Relaxed surfaces of ZnNb35O36 (Pmmm)

Miller indices refer to the conventional cell with roughly a = 4.2 Å, b = 4.2 Å, c = 50.6 Å. A slab's termination, or an adsorbate's site, needn't be the most stable one. Unless it was free, the lattice is the bulk crystal's, which may come from another functional.

A (001) slab (35 Nb, 36 O and 1 Zn atoms), relaxed in r2SCAN with the first 60 atoms held:
72
Lattice="4.2064 0 0 0 4.2173 0 0 0 63.3192" pbc="T T F"
Nb 2.103 0 11.597
Nb 0 2.109 11.588
O 0 0 11.657
O 2.103 0 13.721
O 0 2.109 13.731
Nb 2.103 2.109 13.745
O 0 0 15.84
Nb 2.103 0 15.832
Nb 0 2.109 15.835
O 2.103 0 17.944
O 0 2.109 17.945
Nb 2.103 2.109 17.952
O 0 0 20.059
Nb 2.103 0 20.055
Nb 0 2.109 20.055
O 2.103 0 22.165
O 0 2.109 22.165
Nb 2.103 2.109 22.167
O 0 0 24.275
Nb 2.103 0 24.275
Nb 0 2.109 24.274
O 2.103 0 26.385
O 0 2.109 26.385
Nb 2.103 2.109 26.386
O 0 0 28.496
Nb 2.103 0 28.494
Nb 0 2.109 28.496
O 2.103 0 30.604
O 0 2.109 30.604
Nb 2.103 2.109 30.606
O 0 0 32.714
Nb 2.103 0 32.714
Nb 0 2.109 32.714
O 2.103 0 34.825
O 0 2.109 34.824
Nb 2.103 2.109 34.823
O 0 0 36.933
Nb 2.103 0 36.935
Nb 0 2.109 36.933
O 2.103 0 39.044
O 0 2.109 39.044
Nb 2.103 2.109 39.043
O 0 0 41.153
Nb 2.103 0 41.154
Nb 0 2.109 41.155
O 2.103 0 43.264
O 0 2.109 43.264
Nb 2.103 2.109 43.262
O 0 0 45.37
Nb 2.103 0 45.374
Nb 0 2.109 45.374
O 2.103 0 47.485
O 0 2.109 47.484
Nb 2.103 2.109 47.477
O 0 0 49.589
Nb 2.103 0 49.596
Nb 0 2.109 49.593
O 2.103 0 51.708
O 0 2.109 51.698
Nb 2.103 2.109 51.684
O 0 0 6.923
Nb 2.103 0 7.413
Zn 0 2.109 7.401
Nb 2.103 2.109 9.316
O 2.103 0 9.454
O 0 2.109 9.606
O 0 0 53.748
Nb 2.103 0 53.878
Nb 0 2.109 53.875
Nb 2.103 2.109 55.793
O 2.103 0 55.898
O 0 2.109 55.897
